Relaxed point defects in K2Sn2O3 (C2/m)

Each is one defect in a periodic cell, named by the atoms that it adds and removes. Nearby atoms may have rearranged, and its site needn't be the most stable one. Unless it was free, the lattice is the bulk crystal's, which may come from another functional.

One Sn vacancy (K16O24Sn15, charge -2), relaxed in r2SCAN:
55
Lattice="-11.7116 0 -0.076 -5.8624 8.3919 5.9488 5.8624 8.3919 -5.9488" pbc="T T T"
O -3.981 8.039 -4.581
K -6.686 8.696 -4.632
K -1.419 8.407 -4.45
O -5.877 6.23 -3.024
O -0.009 6.278 -2.987
O -0.008 10.516 -3.005
O -6.057 10.547 -2.874
K -4.479 8.56 -1.922
Sn -7.249 2.155 -1.529
K 1.341 4.109 -1.476
K -4.531 4.209 -1.492
Sn -7.25 6.257 -1.539
Sn -1.41 6.345 -1.488
O -1.607 8.398 -1.454
K 1.324 8.379 -1.45
Sn -1.411 10.443 -1.504
K -4.634 12.495 -1.541
K 1.4 12.598 -1.538
Sn -7.272 14.682 -1.52
O -7.518 4.195 -1.445
Sn -7.369 10.568 -1.428
O -7.573 12.674 -1.347
O -0.251 2.383 -0.188
O -11.706 6.238 -0.078
O -5.843 2.018 -0.033
O -5.841 6.374 -0.038
O -5.875 10.378 0.014
O -0.034 10.578 0.004
O -0.022 14.506 -0.031
O -5.852 14.835 -0.028
K -7.135 4.213 1.403
O -4.214 4.186 1.411
Sn -10.316 6.318 1.429
K -13.038 8.377 1.382
O -10.103 8.357 1.418
Sn -10.3 10.428 1.41
Sn -4.438 10.521 1.441
K -7.169 12.564 1.422
O -4.229 12.591 1.395
Sn -10.288 14.519 1.413
Sn -4.428 2.139 1.465
K -12.959 4.034 1.495
Sn -4.433 6.247 1.457
K -7.237 8.385 1.498
K -13.146 12.608 1.455
Sn -4.451 14.635 1.466
O -11.698 6.263 2.938
O -5.858 6.26 2.926
O -11.723 10.502 2.914
O -5.83 10.462 2.905
Sn -7.374 10.46 4.303
Sn -7.265 6.335 4.438
K -10.278 8.38 4.376
O -7.504 8.362 4.439
K -16.3 8.585 4.723

One interstitial O atom (K16O25Sn16, charge -2), loosely relaxed in r2SCAN:
57
Lattice="-11.7116 0 -0.076 -5.8624 8.3919 5.9488 5.8624 8.3919 -5.9488" pbc="T T T"
K -7.13 8.313 -4.682
O -4.273 8.375 -4.7
K -1.455 8.279 -4.363
O -5.884 6.273 -3.144
O -5.826 10.488 -3.076
O -2.903 6.229 -3.04
O 0.041 10.49 -2.985
O 0.103 6.268 -2.94
K -4.342 8.281 -1.727
Sn -7.221 2.161 -1.566
K -4.423 4.304 -1.582
Sn -7.216 6.256 -1.607
Sn -7.226 10.538 -1.58
O -7.465 12.586 -1.555
Sn -7.239 14.64 -1.569
O -7.459 4.206 -1.505
K 1.423 4.238 -1.527
Sn -1.445 6.251 -1.517
Sn -1.361 10.396 -1.484
K -4.519 12.581 -1.518
K 1.37 12.665 -1.51
K 1.327 8.309 -1.41
O -1.541 8.366 -1.411
O -5.799 6.412 -0.113
O -5.823 10.4 -0.083
O -11.67 10.566 -0.063
O -0.293 14.563 -0.096
O -5.881 1.976 -0.019
O -0.016 2.216 -0.049
O -11.4 6.218 -0.034
O -5.891 14.779 -0.021
K -12.91 8.295 1.312
Sn -10.311 2.017 1.351
Sn -4.444 2.142 1.446
K -7.138 4.192 1.374
O -4.228 4.19 1.397
K -13.044 4.277 1.381
Sn -4.433 6.245 1.417
Sn -10.243 10.457 1.42
Sn -4.431 10.549 1.424
K -13.07 12.618 1.398
O -4.186 12.591 1.354
K -7.238 12.688 1.431
Sn -10.208 14.658 1.369
Sn -10.133 6.34 1.496
O -9.977 8.424 1.473
K -7.211 8.419 1.452
Sn -4.452 14.638 1.452
O -11.639 6.29 2.943
O -5.863 6.314 2.883
O -11.635 10.522 2.932
O -5.839 10.521 2.913
Sn -7.393 6.376 4.31
K -10.306 8.409 4.367
O -7.519 8.458 4.39
Sn -7.273 10.497 4.388
K -4.611 8.316 4.492

One interstitial O atom (K16O25Sn16, charge -1, atomic moments summing to 0.7 μB), loosely relaxed in r2SCAN:
57
Lattice="-11.7116 0 -0.076 -5.8624 8.3919 5.9488 5.8624 8.3919 -5.9488" pbc="T T T"
O -4.254 8.386 -4.662
K -7.153 8.368 -4.648
K -1.439 8.296 -4.407
O -2.902 6.085 -3.055
O -5.917 6.301 -3.131
O -5.84 10.493 -3.074
O 0.128 6.296 -2.956
O 0.037 10.496 -2.995
K -4.36 8.302 -1.68
Sn -7.23 2.154 -1.56
K -4.438 4.269 -1.573
Sn -7.236 6.253 -1.571
Sn -7.224 10.536 -1.563
Sn -7.245 14.634 -1.556
O -7.455 4.202 -1.504
K 1.438 4.227 -1.55
Sn -1.385 6.306 -1.545
O -1.569 8.376 -1.459
Sn -1.368 10.416 -1.503
O -7.459 12.584 -1.538
K -4.514 12.585 -1.518
K 1.41 12.619 -1.534
K 1.348 8.361 -1.439
O -11.557 6.252 -0.081
O -5.805 6.403 -0.094
O -5.81 10.383 -0.083
O -11.679 10.573 -0.078
O -5.875 1.972 -0.03
O 0.009 2.226 -0.043
O -0.118 14.55 -0.049
O -5.863 14.779 -0.043
K -12.972 8.351 1.321
Sn -10.306 2.038 1.376
Sn -4.446 2.134 1.437
K -13.093 4.234 1.403
K -7.145 4.188 1.38
O -4.224 4.183 1.395
Sn -4.423 6.234 1.417
Sn -10.233 6.344 1.442
O -10.026 8.407 1.409
Sn -10.269 10.451 1.415
Sn -4.424 10.541 1.425
K -13.086 12.601 1.42
O -4.189 12.586 1.364
K -7.215 12.657 1.431
Sn -4.425 14.635 1.427
Sn -10.277 14.717 1.403
K -7.224 8.407 1.462
O -11.68 6.3 2.919
O -5.838 6.312 2.901
O -11.662 10.505 2.919
O -5.831 10.508 2.917
Sn -7.292 6.369 4.371
K -10.291 8.399 4.358
O -7.483 8.432 4.424
Sn -7.249 10.483 4.399
K -4.544 8.368 4.479

One interstitial K atom (K17O24Sn16, charge +1), relaxed in r2SCAN:
57
Lattice="-11.7116 0 -0.076 -5.8624 8.3919 5.9488 5.8624 8.3919 -5.9488" pbc="T T T"
O -4.342 8.419 -4.664
K 4.376 8.549 -4.586
Sn 1.192 6.236 -4.367
K -1.516 8.363 -4.383
Sn 1.334 10.505 -4.386
O -5.891 10.501 -3.183
O -0.474 6.003 -3.091
K -2.92 4.775 -3.017
O -5.372 6.01 -2.937
O 0.029 10.514 -2.846
Sn -7.042 6.242 -1.662
K 1.481 4.183 -1.602
K -4.331 8.364 -1.642
Sn -7.179 10.513 -1.631
O -7.444 12.572 -1.622
K -4.477 12.616 -1.57
Sn -7.341 2.145 -1.457
O -7.459 4.218 -1.485
K 1.432 12.565 -1.529
O -1.511 8.419 -1.379
K -10.215 8.562 -1.439
Sn -1.383 10.465 -1.378
Sn -1.19 6.415 -1.165
K -4.775 3.997 -1.063
O -11.136 6.354 -0.284
O -5.673 10.367 -0.205
O 0.015 2.264 -0.135
O -5.835 14.734 -0.114
O -5.87 6.346 0.03
O -6.027 1.967 0.129
O -11.712 10.643 0.052
O -0.564 14.712 0.207
K -6.931 12.395 0.982
Sn -10.507 14.804 1.089
Sn -10.331 2.073 1.307
K -7.215 8.408 1.415
Sn -4.369 10.535 1.39
O -4.242 12.607 1.402
K -13.147 4.172 1.454
K -7.227 4.221 1.495
O -4.267 4.171 1.539
Sn -4.458 6.235 1.539
Sn -10.151 6.411 1.506
K -13.018 8.457 1.494
O -10.006 8.466 1.462
K -13.182 12.566 1.525
Sn -10.332 10.471 1.557
O -11.783 6.313 2.758
O -5.867 10.433 2.797
O -5.79 6.316 3.112
O -11.722 10.41 3.071
Sn -13.117 6.245 4.33
Sn -7.243 10.49 4.323
Sn -7.416 6.426 4.371
O -7.556 8.481 4.409
K -4.555 8.466 4.377
K -10.352 8.404 4.458

One interstitial Sn atom (K16O24Sn17, charge +2), loosely relaxed in r2SCAN:
57
Lattice="-11.7116 0 -0.076 -5.8624 8.3919 5.9488 5.8624 8.3919 -5.9488" pbc="T T T"
K -7.127 8.326 -4.608
O -4.16 8.318 -4.612
Sn -4.304 10.353 -4.585
K -1.385 8.39 -4.467
O -5.761 10.415 -3.129
O -5.877 6.298 -3.019
O 0.097 6.459 -3.041
O 0.092 10.54 -2.978
K -4.312 12.589 -1.823
Sn -7.18 10.481 -1.732
K -4.371 8.336 -1.621
O -7.189 12.601 -1.577
Sn -7.297 2.131 -1.544
O -7.548 4.198 -1.509
K 1.388 4.211 -1.545
Sn -7.3 6.265 -1.535
Sn -1.276 6.516 -1.477
K 1.396 8.511 -1.475
Sn -1.372 10.543 -1.548
K 1.487 12.586 -1.534
Sn -1.362 14.641 -1.53
O -1.578 8.509 -1.442
K -4.854 4.201 -1.258
O -11.517 2.128 -0.146
O -11.583 6.267 -0.119
O -5.811 10.64 -0.123
O -5.829 14.561 -0.122
O -5.897 1.985 -0.031
O -5.895 6.411 -0.024
O -0.031 10.642 -0.012
O -0.021 14.509 0.003
Sn -6.635 12.6 0.576
K -13.011 4.196 1.304
Sn -10.176 6.416 1.344
K -13.002 8.454 1.324
O -10.023 8.45 1.321
O -4.499 12.594 1.266
Sn -4.435 2.144 1.433
K -7.176 4.194 1.417
O -4.15 4.193 1.367
Sn -4.438 6.24 1.443
Sn -10.359 10.467 1.382
Sn -10.347 14.691 1.404
Sn -4.391 14.702 1.433
K -7.257 8.388 1.506
Sn -4.413 10.483 1.47
K -13.135 12.583 1.462
O -11.591 6.371 2.839
O -5.854 10.402 2.893
O -11.737 10.488 2.921
K -8.465 12.533 2.919
O -5.768 6.236 2.981
Sn -13.049 6.329 4.199
K -10.223 8.455 4.312
O -7.426 8.286 4.493
K -4.461 8.273 4.481
Sn -7.151 10.286 4.522

One interstitial Sn atom (K16O24Sn17, charge +1, atomic moments summing to 0.4 μB), loosely relaxed in r2SCAN:
57
Lattice="-11.7116 0 -0.076 -5.8624 8.3919 5.9488 5.8624 8.3919 -5.9488" pbc="T T T"
K -7.138 8.329 -4.594
O -4.145 8.322 -4.635
Sn -4.291 10.36 -4.579
Sn 1.532 6.375 -4.454
K -1.351 8.377 -4.485
O -5.726 10.419 -3.119
O -5.845 6.298 -3.017
O 0.073 6.476 -3.027
O 0.077 10.521 -2.98
Sn -7.222 10.423 -1.766
K -4.335 12.585 -1.808
K 1.4 4.233 -1.582
Sn -7.32 6.294 -1.576
K -4.413 8.343 -1.609
Sn -1.384 10.533 -1.55
O -7.203 12.597 -1.57
K 1.509 12.563 -1.554
Sn -7.285 2.144 -1.533
O -7.533 4.204 -1.491
Sn -1.294 6.506 -1.485
K 1.409 8.5 -1.488
Sn -1.36 14.641 -1.53
O -1.603 8.502 -1.42
K -4.853 4.214 -1.254
O -11.499 2.132 -0.145
O -11.605 6.264 -0.116
O -5.835 10.667 -0.123
O -5.81 14.558 -0.126
O -5.886 2.007 -0.025
O -5.92 6.39 -0.023
O -0.048 10.63 -0.009
O -0.014 14.51 0
Sn -6.63 12.633 0.569
K -13.034 4.174 1.341
Sn -10.191 6.405 1.339
K -13.016 8.44 1.335
O -10.034 8.441 1.321
O -4.503 12.613 1.266
K -7.163 4.188 1.407
O -4.166 4.187 1.359
Sn -4.453 6.231 1.426
Sn -10.365 10.457 1.373
Sn -4.423 10.512 1.442
Sn -10.333 14.697 1.394
Sn -4.411 2.114 1.456
K -7.254 8.407 1.466
K -13.142 12.599 1.474
O -11.598 6.362 2.832
O -5.829 10.377 2.908
O -11.725 10.495 2.925
K -8.462 12.535 2.907
O -5.767 6.233 2.982
Sn -13.041 6.32 4.218
K -10.229 8.435 4.348
O -7.42 8.285 4.497
K -4.452 8.283 4.464
Sn -7.128 10.283 4.522

O in place of one K atom (K15O25Sn16, charge +1), loosely relaxed in r2SCAN:
56
Lattice="-11.7116 0 -0.076 -5.8624 8.3919 5.9488 5.8624 8.3919 -5.9488" pbc="T T T"
O -4.262 8.516 -4.523
K -7.179 8.57 -4.472
Sn -4.412 6.604 -4.24
O 0.205 6.367 -3.051
O -2.894 5.956 -3.048
O -5.942 6.355 -3.03
O -5.776 10.571 -2.982
O 0.043 10.568 -3.02
Sn -1.351 6.754 -1.952
K 1.416 4.219 -1.62
K 1.467 8.579 -1.612
Sn -1.428 10.609 -1.635
K 1.544 12.515 -1.626
Sn -7.225 2.137 -1.533
O -7.469 4.21 -1.535
K -4.496 4.185 -1.516
Sn -7.33 6.242 -1.477
O -1.901 8.579 -1.53
Sn -7.223 10.634 -1.528
K -4.472 12.633 -1.544
O -7.433 12.669 -1.485
Sn -1.291 2.022 -1.436
K -4.573 8.503 -1.428
Sn -1.087 14.706 -1.254
O -5.604 14.743 -0.25
O -5.7 2.102 -0.198
O -0.593 6.177 -0.196
O -0.07 10.585 -0.098
O -11.612 2.287 -0.031
O -5.933 6.411 0.009
O -5.915 10.427 0.03
O -11.066 14.415 -0.01
Sn -10.591 6.355 1.092
O -10.185 8.361 1.154
Sn -10.396 10.421 1.32
Sn -4.323 14.687 1.312
Sn -4.464 2.128 1.396
K -13.183 4.177 1.444
K -7.15 4.173 1.364
O -4.209 4.196 1.362
K -1.477 8.464 1.36
K -7.125 12.62 1.378
O -4.203 12.629 1.413
Sn -10.223 2.181 1.48
Sn -4.477 6.225 1.463
Sn -4.436 10.581 1.454
K -13.101 12.568 1.496
K -7.286 8.396 1.561
O -11.739 6.301 2.757
O -11.781 10.44 2.819
O -5.854 6.22 3
O -5.783 10.499 2.999
K -10.238 8.418 4.271
Sn -13.031 6.32 4.382
K -16.048 8.464 4.487
O -7.228 8.338 4.654

O in place of one K atom (K15O25Sn16, charge -1), loosely relaxed in r2SCAN:
56
Lattice="-11.7116 0 -0.076 -5.8624 8.3919 5.9488 5.8624 8.3919 -5.9488" pbc="T T T"
O -4.162 8.376 -4.547
K -1.36 8.38 -4.484
Sn 1.466 10.417 -4.487
O -0.036 6.215 -3.063
O -0.048 10.439 -3.071
O -5.712 6.085 -3.034
O -5.587 10.739 -3.003
O -8.768 10.192 -2.229
K -4.443 8.32 -1.662
Sn -7.05 10.764 -1.674
O -7.51 4.177 -1.589
K 1.434 4.158 -1.609
Sn -7.178 6.217 -1.621
Sn -1.424 10.394 -1.565
K 1.471 12.437 -1.589
K -4.368 12.747 -1.557
K -4.499 4.097 -1.481
Sn -1.408 6.295 -1.537
O -1.647 8.336 -1.499
K 1.342 8.317 -1.519
Sn -1.333 14.704 -1.457
O -7.356 12.701 -1.342
O -11.527 14.496 -0.186
O -5.895 1.998 -0.09
O 0.09 2.229 -0.094
O -5.787 6.304 -0.083
O -6.078 10.18 -0.051
O -5.72 14.903 -0.105
O 0.008 6.135 -0.046
O -0.1 10.538 -0.004
O -4.311 12.504 1.238
Sn -10.225 2.012 1.304
K -7.136 4.117 1.347
K -13.044 8.364 1.323
O -10.088 8.354 1.311
Sn -10.328 10.402 1.334
O -4.16 4.102 1.407
K -1.396 4.147 1.417
Sn -10.31 6.316 1.375
Sn -4.526 10.469 1.357
K -13.093 12.585 1.418
K -7.205 12.569 1.431
Sn -10.245 14.715 1.386
Sn -4.445 6.143 1.465
K -7.295 8.252 1.472
Sn -4.414 14.584 1.451
O -5.92 6.141 2.887
O -11.724 6.293 2.862
O -11.684 10.436 2.873
O -5.841 10.501 2.906
O -7.371 8.344 4.295
Sn -13.05 6.344 4.417
K -10.208 8.45 4.372
Sn -7.232 10.373 4.44
Sn -13.114 10.516 4.358
K -4.522 8.346 4.482

O in place of one K atom (K15O25Sn16, charge -3), loosely relaxed in r2SCAN:
56
Lattice="-11.7116 0 -0.076 -5.8624 8.3919 5.9488 5.8624 8.3919 -5.9488" pbc="T T T"
K -7.144 8.323 -4.694
O -4.418 8.415 -4.622
Sn -4.299 6.337 -4.547
Sn 1.352 6.3 -4.477
O -5.908 6.27 -3.162
O -5.784 10.629 -3.058
O -3.001 6.164 -2.939
O 0.065 6.155 -2.928
O 0.1 10.655 -2.949
K -4.308 8.313 -1.748
Sn -7.212 6.282 -1.609
Sn -7.212 10.597 -1.593
O -7.508 12.631 -1.552
Sn -7.213 2.188 -1.523
O -7.486 4.236 -1.498
K 1.428 4.249 -1.523
K -4.441 4.307 -1.548
Sn -1.456 6.288 -1.519
K 1.302 8.333 -1.458
Sn -1.371 10.401 -1.549
K -4.513 12.631 -1.514
K 1.355 12.722 -1.493
O -1.512 8.382 -1.362
O -5.75 2.165 -0.101
O -11.358 6.247 -0.057
O -5.792 6.44 -0.112
O -5.835 10.461 -0.068
O -0.323 14.575 -0.121
O -5.791 14.691 -0.117
O -0.011 2.244 -0.046
O 0.002 10.606 -0.003
K -12.926 8.337 1.311
Sn -10.282 2.043 1.354
K -7.127 4.22 1.383
O -4.168 4.249 1.417
K -13.033 4.319 1.382
Sn -4.415 6.295 1.416
O -9.969 8.469 1.447
K -7.205 8.465 1.442
Sn -10.285 10.498 1.404
Sn -4.42 10.603 1.421
K -13.074 12.649 1.392
O -4.147 12.639 1.369
K -7.257 12.75 1.439
Sn -4.431 2.19 1.459
Sn -10.133 6.382 1.499
O -11.687 6.35 2.899
O -5.864 6.37 2.868
O -11.7 10.511 2.895
O -5.822 10.534 2.917
Sn -7.405 6.409 4.288
Sn -13.104 6.297 4.4
K -10.326 8.445 4.386
O -7.541 8.496 4.387
Sn -7.262 10.534 4.389
K -4.615 8.331 4.546

O in place of one K atom (K15O25Sn16, charge -2, atomic moments summing to 0.7 μB), loosely relaxed in r2SCAN:
56
Lattice="-11.7116 0 -0.076 -5.8624 8.3919 5.9488 5.8624 8.3919 -5.9488" pbc="T T T"
K -7.153 8.382 -4.647
O -4.406 8.412 -4.606
Sn -4.374 6.359 -4.534
O -5.927 6.294 -3.138
O -5.801 10.607 -3.06
O 0.096 10.651 -2.954
O -2.951 6.06 -2.937
O 0.122 6.202 -2.941
K -4.336 8.33 -1.71
Sn -7.234 6.276 -1.579
Sn -1.39 6.38 -1.585
Sn -1.375 10.444 -1.558
Sn -7.215 10.586 -1.58
Sn -7.219 2.178 -1.515
O -7.486 4.23 -1.499
K 1.441 4.241 -1.542
K -4.458 4.277 -1.548
K 1.329 8.395 -1.477
O -7.493 12.624 -1.541
K -4.505 12.624 -1.524
K 1.407 12.683 -1.512
Sn -7.244 14.681 -1.53
O -1.54 8.416 -1.382
O -5.74 2.162 -0.115
O -11.565 6.258 -0.109
O -5.806 6.427 -0.092
O -5.831 10.436 -0.068
O -0.154 14.584 -0.063
O -5.755 14.694 -0.143
O 0.024 2.257 -0.041
O 0.005 10.625 -0.019
K -12.992 8.396 1.32
Sn -10.268 2.048 1.379
K -7.132 4.22 1.386
O -4.165 4.238 1.419
K -13.074 4.273 1.406
Sn -4.413 6.28 1.415
Sn -10.259 6.375 1.429
O -10.033 8.437 1.369
Sn -10.305 10.481 1.401
Sn -4.424 10.592 1.423
K -13.089 12.635 1.418
O -4.155 12.629 1.373
K -7.237 12.728 1.432
Sn -4.465 14.688 1.431
Sn -4.438 2.178 1.452
K -7.23 8.445 1.456
O -11.731 6.362 2.877
O -5.838 6.369 2.893
O -11.728 10.494 2.879
O -5.827 10.532 2.921
Sn -7.305 6.407 4.359
K -10.314 8.437 4.372
O -7.505 8.476 4.419
Sn -7.241 10.522 4.409
K -4.54 8.385 4.529

O in place of one Sn atom (K16O25Sn15, charge +2), loosely relaxed in r2SCAN:
56
Lattice="-11.7116 0 -0.076 -5.8624 8.3919 5.9488 5.8624 8.3919 -5.9488" pbc="T T T"
K 4.529 8.381 -4.605
O -3.983 8.049 -4.432
K -1.39 8.425 -4.404
O -5.251 10.092 -4.262
O -5.912 6.091 -3.075
O -5.493 10.799 -3.086
O -0.002 6.262 -2.964
O 0.02 10.527 -3.002
K -4.357 8.435 -1.783
Sn -7.182 10.554 -1.605
O -7.397 12.565 -1.553
K 1.468 12.615 -1.613
Sn -7.242 2.155 -1.532
K -4.509 4.195 -1.451
Sn -7.243 6.192 -1.535
K 1.376 8.401 -1.459
Sn -1.316 10.479 -1.46
K -4.444 12.68 -1.465
Sn -7.241 14.634 -1.515
K 1.32 4.119 -1.406
O -7.582 4.175 -1.392
Sn -1.362 6.401 -1.446
O -1.545 8.448 -1.407
O -5.785 10.385 -0.155
O -5.795 6.39 -0.109
O -11.596 10.678 -0.082
O -0.012 14.529 -0.065
O -5.869 2.008 -0.026
O -0.491 2.392 -0.034
O -11.656 6.276 -0.047
O -5.86 14.778 -0.011
Sn -4.451 2.161 1.444
K -7.211 4.159 1.411
O -4.175 4.192 1.38
Sn -4.453 6.23 1.429
K -7.208 8.345 1.4
K -13.054 8.417 1.4
O -9.986 8.455 1.367
Sn -4.438 10.523 1.406
K -13.193 12.55 1.441
K -7.136 12.604 1.395
O -4.253 12.566 1.406
Sn -10.395 14.567 1.401
K -13.051 4.269 1.463
Sn -10.291 6.421 1.46
Sn -10.299 10.468 1.462
Sn -4.473 14.608 1.493
O -5.907 6.227 2.869
O -11.702 6.394 2.946
O -5.879 10.427 2.867
O -11.709 10.523 2.918
Sn -7.341 10.343 4.27
Sn -7.238 6.313 4.378
O -7.604 8.333 4.41
K -10.353 8.384 4.429
K -16.236 8.637 4.86

O in place of one Sn atom (K16O25Sn15, charge -2), loosely relaxed in r2SCAN:
56
Lattice="-11.7116 0 -0.076 -5.8624 8.3919 5.9488 5.8624 8.3919 -5.9488" pbc="T T T"
K -6.776 8.509 -4.821
O -3.966 7.975 -4.658
K -1.428 8.431 -4.451
Sn 1.418 6.263 -4.444
O -5.889 6.209 -3.096
O -5.069 10.997 -3.121
O -0.01 6.267 -2.97
O -6.351 10.26 -3.01
O 0.027 10.513 -3.018
K -4.438 8.646 -2.064
Sn -7.224 2.155 -1.571
Sn -7.225 6.255 -1.58
K 1.422 12.602 -1.595
O -7.515 4.191 -1.486
K -4.504 4.204 -1.52
Sn -1.41 6.359 -1.469
O -1.582 8.412 -1.471
Sn -1.375 10.46 -1.507
Sn -7.258 14.693 -1.511
K 1.339 4.077 -1.449
K 1.323 8.37 -1.447
O -7.492 12.656 -1.398
K -4.498 12.707 -1.389
Sn -7.434 10.598 -1.316
O -0.311 2.324 -0.25
O -5.845 2.023 -0.052
O -11.699 6.241 -0.066
O -5.802 6.338 -0.091
O -5.857 10.441 -0.051
O -11.692 10.574 -0.088
O -0.007 14.469 -0.095
O -5.845 14.851 -0.004
Sn -4.411 2.123 1.438
K -7.174 4.168 1.375
O -4.161 4.163 1.371
Sn -4.413 6.215 1.418
Sn -10.307 6.33 1.443
K -13.006 8.399 1.364
O -10.053 8.367 1.385
Sn -10.248 10.436 1.389
Sn -4.407 10.531 1.384
K -13.125 12.581 1.431
K -7.135 12.611 1.447
O -4.223 12.605 1.447
Sn -10.281 14.464 1.362
K -12.844 3.991 1.499
K -7.201 8.327 1.458
O -5.881 6.175 2.852
O -5.776 10.386 2.857
O -11.675 10.519 2.895
O -11.697 6.375 2.953
Sn -7.38 10.413 4.202
Sn -7.258 6.287 4.377
O -7.504 8.314 4.351
K -10.272 8.399 4.36
K -16.281 8.586 4.699

O in place of one Sn atom (K16O25Sn15, charge -4), loosely relaxed in r2SCAN:
56
Lattice="-11.7116 0 -0.076 -5.8624 8.3919 5.9488 5.8624 8.3919 -5.9488" pbc="T T T"
O -4.054 7.879 -4.806
K -6.79 8.582 -4.744
K -1.612 8.644 -4.435
O -2.819 10.761 -3.192
O -5.841 6.272 -2.975
O 0.036 6.277 -2.96
O -6.487 10.399 -2.947
O 0.123 10.539 -2.929
K -4.452 8.785 -2.293
K -4.599 12.252 -1.85
O -7.576 4.188 -1.571
Sn -7.294 6.249 -1.566
Sn -1.574 10.581 -1.643
Sn -7.272 14.643 -1.573
Sn -7.274 2.144 -1.528
K -4.573 4.197 -1.482
K 1.328 4.153 -1.517
Sn -1.459 6.421 -1.542
O -1.633 8.448 -1.506
K 1.343 12.539 -1.51
K 1.214 8.505 -1.394
Sn -7.465 10.532 -1.275
O -7.587 12.648 -1.271
O -0.127 2.326 -0.236
O -5.728 10.322 -0.122
O -5.869 2.081 -0.029
O -6.01 6.267 0.041
O -0.124 6.298 0.025
O -11.364 10.598 0.042
O -0.254 14.415 0.009
O -5.973 14.935 0.002
K -12.974 8.554 1.225
K -12.985 3.98 1.435
K -7.282 4.108 1.394
O -4.155 4.203 1.394
Sn -4.469 6.244 1.406
Sn -10.341 6.267 1.377
Sn -4.47 10.555 1.443
K -1.437 12.408 1.431
K -7.19 12.647 1.445
O -4.298 12.623 1.359
Sn -10.413 14.395 1.351
Sn -4.498 14.671 1.418
Sn -4.437 2.149 1.465
O -10.061 8.273 1.534
K -7.242 8.368 1.507
Sn -10.131 10.397 1.562
O -6.011 10.533 2.789
O -11.633 6.104 2.962
O -5.747 6.319 3.008
O -11.73 10.451 2.962
Sn -7.325 6.321 4.353
K -10.31 8.364 4.38
O -7.514 8.374 4.419
Sn -7.389 10.486 4.357
K -16.316 8.549 4.603

O in place of one Sn atom (K16O25Sn15, charge -1, atomic moments summing to 0.8 μB), loosely relaxed in r2SCAN:
56
Lattice="-11.7116 0 -0.076 -5.8624 8.3919 5.9488 5.8624 8.3919 -5.9488" pbc="T T T"
K -6.813 8.484 -4.827
O -3.962 7.942 -4.649
Sn 1.427 6.267 -4.45
K -1.42 8.429 -4.444
O -5.879 6.178 -3.092
O -5.146 10.958 -3.132
O 0.006 6.282 -2.967
O -6.406 10.237 -3.005
O 0.016 10.516 -3.023
K -4.447 8.604 -2.038
Sn -7.206 2.161 -1.577
Sn -7.219 6.242 -1.577
K 1.425 12.613 -1.617
O -7.531 4.189 -1.477
K -4.494 4.207 -1.503
Sn -1.395 6.377 -1.468
O -1.578 8.427 -1.456
K 1.336 8.369 -1.458
Sn -1.36 10.471 -1.495
Sn -7.249 14.698 -1.508
K 1.332 4.088 -1.447
O -7.488 12.656 -1.39
K -4.504 12.698 -1.403
Sn -7.445 10.619 -1.259
O -0.352 2.327 -0.246
O -5.842 2.019 -0.05
O -11.695 6.264 -0.057
O -5.798 6.34 -0.096
O -5.83 10.437 -0.064
O -11.651 10.59 -0.094
O -0.028 14.441 -0.094
O -5.841 14.847 -0.004
Sn -4.417 2.128 1.441
K -7.165 4.174 1.368
O -4.152 4.165 1.37
Sn -4.402 6.217 1.406
Sn -10.301 6.351 1.443
K -7.184 8.311 1.447
K -13.013 8.407 1.37
O -10.03 8.394 1.381
Sn -10.245 10.443 1.391
Sn -4.395 10.539 1.388
K -13.144 12.572 1.426
O -4.226 12.608 1.435
Sn -10.313 14.442 1.354
K -12.889 4.018 1.489
K -7.111 12.641 1.463
O -5.78 10.395 2.85
O -5.86 6.193 2.853
O -11.647 10.538 2.89
O -11.688 6.369 2.954
Sn -7.374 10.388 4.177
O -7.523 8.305 4.338
Sn -7.251 6.28 4.355
K -10.274 8.394 4.373
K -16.266 8.583 4.701

O in place of one Sn atom (K16O25Sn15, charge -3, atomic moments summing to 0.7 μB), loosely relaxed in r2SCAN:
56
Lattice="-11.7116 0 -0.076 -5.8624 8.3919 5.9488 5.8624 8.3919 -5.9488" pbc="T T T"
O -4.06 7.946 -4.768
K -6.799 8.61 -4.747
K -1.579 8.605 -4.431
O -5.853 6.258 -2.99
O 0.021 6.274 -2.958
O -6.421 10.435 -2.966
O -2.725 10.823 -2.958
O 0.238 10.452 -2.91
K -4.43 8.809 -2.232
K -4.589 12.318 -1.768
O -7.585 4.194 -1.568
Sn -7.288 6.258 -1.562
Sn -1.339 10.463 -1.575
Sn -7.289 2.154 -1.535
K 1.312 4.125 -1.525
K -4.577 4.213 -1.496
Sn -1.439 6.387 -1.515
K 1.401 12.594 -1.545
O -1.575 8.425 -1.445
K 1.322 8.378 -1.426
Sn -7.456 10.548 -1.327
O -7.573 12.665 -1.292
O -0.231 2.358 -0.27
O -5.751 10.327 -0.133
O -11.638 10.59 -0.05
O -5.901 2.081 -0.019
O -0.081 6.247 0.022
O -5.997 6.256 0.033
O -0.205 14.427 -0.001
O -5.977 14.941 0.009
K -13.045 8.43 1.326
O -4.315 12.617 1.343
Sn -4.396 2.134 1.406
K -12.987 4.005 1.438
K -7.257 4.12 1.43
O -4.17 4.187 1.398
Sn -4.468 6.235 1.403
Sn -10.33 6.295 1.395
Sn -4.473 10.545 1.413
K -7.207 12.627 1.426
Sn -10.384 14.446 1.356
Sn -4.505 14.666 1.42
O -10.123 8.332 1.462
K -7.258 8.356 1.469
Sn -10.269 10.417 1.461
K -1.495 12.528 1.499
O -5.995 10.493 2.768
O -11.751 10.475 2.928
O -11.642 6.171 2.961
O -5.758 6.295 2.993
Sn -7.431 10.451 4.281
Sn -13.144 6.272 4.387
Sn -7.31 6.308 4.365
O -7.535 8.35 4.392
K -10.328 8.369 4.369
K -4.635 8.55 4.685
